Relaxed crystal structures

NaIn3As2Se2 (P-4m2), relaxed in r2SCAN+rVV10:
{"group": "P-4m2", "cell": {"a": 4.255, "c": 12.908}, "sites": [["Na", "1a", 0, 0, 0], ["In", "1d", 0, 0, 0.5], ["In", "2f", 0.5, 0.5, 0.2626], ["As", "2g", 0, 0.5, 0.3811], ["Se", "2g", 0, 0.5, 0.8556]]}
